Relaxed surfaces of MnRhB2 (Amm2)

Miller indices refer to the conventional cell with roughly a = 3.0 Å, b = 3.2 Å, c = 7.8 Å. A slab's termination, or an adsorbate's site, needn't be the most stable one. Unless it was free, the lattice is the bulk crystal's, which may come from another functional.

A (111) slab (10 B, 5 Mn and 5 Rh atoms, net moment 16.3 μB), relaxed in r2SCAN with the first 8 atoms held:
20
Lattice="4.1819 0 0 1.2272 4.2365 0 0 0 23.5981" pbc="T T F"
Rh 1.88 1.498 9.899
B 3.089 3.444 10.075
B 2.776 0.027 11.405
Mn 3.945 1.985 11.57
Rh 1.88 3.667 12.016
B 1.862 1.376 12.193
B 2.776 2.196 13.523
Mn 3.945 4.154 13.687
Mn 0.992 1.893 7.31
B 5.282 4.133 7.304
Rh 3.134 3.59 7.83
B 3.139 1.269 7.863
B 3.991 2.077 9.292
Mn 5.159 4.055 9.502
Rh 0.635 1.551 14.156
B 1.924 3.524 14.347
B 1.626 0.13 15.876
Mn 2.787 2.039 15.897
Rh 4.938 3.722 16.055
B 0.669 1.49 16.371

A (110) slab (20 B, 10 Mn and 10 Rh atoms, net moment 33.3 μB), relaxed in r2SCAN:
40
Lattice="4.4107 0 0 0 7.726 0 0 0 24.2489" pbc="T T F"
B 0.044 4.461 7.243
Mn 0.03 6.677 7.165
B 2.236 7.226 7.28
Rh 2.254 5.068 7.391
B 1.064 3.292 8.057
B 3.314 0.52 8.171
Mn 3.339 2.749 8.183
Rh 1.123 1.106 8.285
B 2.097 4.301 9.337
Rh 4.358 5.059 9.392
B 4.308 7.282 9.392
Mn 2.124 6.656 9.464
B 0.936 0.543 10.474
Rh 3.133 1.177 10.467
Mn 0.932 2.793 10.455
B 3.133 3.388 10.457
B 4.154 4.393 11.571
Rh 1.949 5.044 11.552
Mn 4.175 6.681 11.604
B 1.963 7.274 11.6
Mn 2.996 2.818 12.645
B 0.797 3.411 12.649
B 3.017 0.53 12.678
Rh 0.811 1.181 12.697
B 1.824 4.406 13.775
Rh 4.038 5.04 13.781
Mn 1.828 6.656 13.793
B 4.038 7.251 13.792
Mn 0.636 2.793 14.785
B 0.663 0.438 14.912
Rh 2.813 1.196 14.857
B 2.863 3.419 14.857
Rh 1.637 4.969 15.964
B 3.857 4.383 16.077
Mn 3.832 6.612 16.066
B 1.696 7.155 16.192
Rh 0.506 1.205 16.858
B 2.716 0.598 17.006
B 0.524 3.363 16.968
Mn 2.73 2.814 17.084

A (001) slab (6 B, 3 Mn and 3 Rh atoms, net moment 9.9 μB), relaxed in r2SCAN with the first 4 atoms held:
12
Lattice="3.2037 0 0 0 3.0315 0 0 0 24.3005" pbc="T T F"
Rh 1.602 1.516 11.033
B 0 0 11.677
B 0 1.516 12.667
Mn 1.602 0 13.267
Rh 0 1.516 7.293
B 1.602 0 7.741
B 1.602 1.516 8.783
Mn 0 0 9.412
Rh 0 1.516 14.89
B 1.602 0 15.555
B 1.602 1.516 16.522
Mn 0 0 17.151

A (113) slab (14 B, 7 Mn and 7 Rh atoms, net moment 22.4 μB), relaxed in r2SCAN with the first 12 atoms held:
28
Lattice="4.4107 0 0 0.9201 5.0825 0 0 0 24.997" pbc="T T F"
Rh 3.612 1.411 10.517
B 2.449 3.368 10.742
B 1.407 1.9 10.936
Mn 4.654 3.825 11.133
Rh 2.449 5.062 12.191
B 0.365 1.937 12.416
B 3.734 0.469 12.609
Mn 2.571 2.394 12.806
Rh 4.776 3.631 13.864
B 2.692 0.506 14.09
B 2.571 4.121 14.283
Mn 0.487 0.963 14.48
Rh 3.489 4.315 7.426
B 1.364 1.068 7.506
B 1.235 4.809 7.545
Mn 3.607 1.58 7.746
Rh 1.341 2.9 8.624
B 4.619 4.803 9.148
B 3.524 3.294 9.282
Mn 1.405 0.188 9.536
Rh 2.714 2.243 15.445
B 1.56 4.232 15.789
B 0.512 2.75 15.971
Mn 3.802 4.595 16.346
Rh 0.714 0.908 17.124
B 3.843 2.68 17.411
B 2.847 1.298 17.537
Mn 1.737 3.31 17.825
